Relaxed structures: Fm-3m TiN(100) on Fm-3m BaTe(100)

5 cells of TiN(100) on 2 of BaTe(100), with [031] along [001]; the film is strained by +4.9% and +4.9% in the plane and −1.8% along its normal. The learned potential PET-MAD placed the film on the substrate, for up to three pairs of terminations. DFT then relaxed up to 6 Å on each side of the interface, with the rest of the substrate held and the rest of the film rigid, and the same atoms of each slab alone.

The interface (12 Ba, 30 N, 12 Te and 30 Ti atoms), relaxed in r2SCAN+rVV10:
84
Lattice="4.9642 4.9642 0 -4.9642 4.9642 0 0 0 44.8" pbc="T T F"
Te 0.005 0.005 6.931
Te 0.005 4.969 6.931
Ba -2.476 2.485 7.01
Ba -2.476 7.449 7.01
Ba 0.006 0.006 10.412
Te -2.478 2.489 10.432
Te 2.486 2.489 10.432
Ba 0.006 4.97 10.412
Te 0 0 13.934
Ba -2.482 2.482 13.934
Ba 2.482 2.482 13.934
Te 0 4.964 13.934
Ba 0 0 17.444
Te -2.482 2.482 17.444
Te 2.482 2.482 17.444
Ba 0 4.964 17.444
Ba 2.486 2.497 20.947
Te -4.947 4.969 20.947
Te -0.019 4.957 20.947
Ba 2.477 7.43 20.947
Te 2.515 2.556 24.436
Ba -0.062 5.041 24.427
Te 2.446 7.371 24.437
Ba 0.059 9.85 24.425
N -0.488 5.889 27.428
N 0.515 8.985 27.431
N 2.498 4.955 27.496
Ti 1.575 6.943 27.529
Ti -1.546 7.93 27.531
N 1.457 1.967 27.554
N -1.427 2.976 27.552
Ti -2.469 4.955 27.625
Ti -0.473 1.024 27.675
Ti 0.503 3.919 27.672
N 1.506 6.94 29.537
N -1.477 7.933 29.537
N -0.482 0.981 29.588
Ti 1.555 1.963 29.618
Ti -1.525 2.982 29.617
N 0.51 3.964 29.587
N -2.468 4.955 29.563
Ti 2.495 4.957 29.586
Ti -0.441 5.985 29.552
Ti 0.469 8.886 29.553
Ti -2.467 4.955 31.647
Ti 1.488 6.958 31.629
Ti -1.459 7.914 31.629
Ti -0.508 0.969 31.655
N 1.504 1.974 31.679
N -1.475 2.97 31.679
Ti 0.537 3.977 31.655
N 2.497 4.955 31.668
N -0.481 5.948 31.653
N 0.51 8.925 31.653
N -0.48 0.982 33.714
Ti 1.501 1.977 33.732
Ti -1.477 2.97 33.732
N 0.513 3.961 33.714
N -2.465 4.954 33.714
Ti 2.494 4.955 33.732
Ti -0.484 5.948 33.732
N 1.506 6.939 33.714
N -1.473 7.932 33.714
Ti 0.508 8.927 33.732
Ti -0.482 0.983 35.788
N 1.506 1.975 35.807
N -1.473 2.968 35.807
Ti 0.511 3.961 35.788
Ti -2.467 4.954 35.788
N 2.498 4.953 35.807
N -0.48 5.946 35.807
Ti 1.504 6.94 35.788
Ti -1.475 7.933 35.788
N 0.513 8.925 35.807
Ti 1.505 1.975 37.745
Ti -1.473 2.967 37.745
Ti 2.498 4.953 37.745
Ti -0.481 5.946 37.745
Ti 0.512 8.925 37.745
N -0.479 0.983 37.886
N 0.514 3.962 37.886
N -2.464 4.955 37.886
N 1.507 6.941 37.886
N -1.472 7.933 37.886

The strained slab of Fm-3m TiN(100) alone (30 N and 30 Ti atoms), relaxed in r2SCAN+rVV10:
60
Lattice="4.9642 4.9642 0 -4.9642 4.9642 0 0 0 24" pbc="T T F"
N 1.506 1.977 6.793
N -1.472 2.97 6.793
N 2.499 4.956 6.793
N -0.479 5.948 6.793
N 0.514 8.927 6.793
Ti -0.48 0.984 6.935
Ti 0.513 3.962 6.935
Ti -2.466 4.955 6.935
Ti 1.506 6.941 6.935
Ti -1.473 7.934 6.935
N -0.48 0.984 8.872
Ti 1.506 1.977 8.908
Ti -1.473 2.97 8.908
N 0.513 3.963 8.872
N -2.466 4.955 8.872
Ti 2.499 4.956 8.908
Ti -0.48 5.949 8.908
N 1.506 6.941 8.872
N -1.473 7.934 8.872
Ti 0.513 8.927 8.908
Ti -0.48 0.985 10.953
N 1.506 1.977 10.983
N -1.472 2.97 10.983
Ti 0.513 3.963 10.953
Ti -2.466 4.956 10.953
N 2.499 4.956 10.983
N -0.48 5.949 10.983
Ti 1.506 6.942 10.953
Ti -1.473 7.934 10.953
N 0.513 8.927 10.983
N -0.477 0.984 13.026
Ti 1.504 1.978 13.044
Ti -1.475 2.971 13.044
N 0.516 3.963 13.026
N -2.463 4.955 13.026
Ti 2.497 4.957 13.044
Ti -0.482 5.95 13.044
N 1.509 6.941 13.026
N -1.47 7.934 13.026
Ti 0.511 8.928 13.044
Ti -0.479 0.984 15.1
N 1.508 1.977 15.12
N -1.47 2.969 15.12
Ti 0.514 3.963 15.1
Ti -2.465 4.956 15.1
N 2.501 4.955 15.12
N -0.477 5.948 15.12
Ti 1.507 6.941 15.1
Ti -1.472 7.934 15.1
N 0.515 8.927 15.12
Ti 1.508 1.976 17.057
Ti -1.471 2.969 17.057
Ti 2.501 4.955 17.057
Ti -0.478 5.948 17.057
Ti 0.515 8.926 17.057
N -0.476 0.985 17.198
N 0.517 3.964 17.198
N -2.462 4.957 17.198
N 1.51 6.942 17.198
N -1.469 7.935 17.198
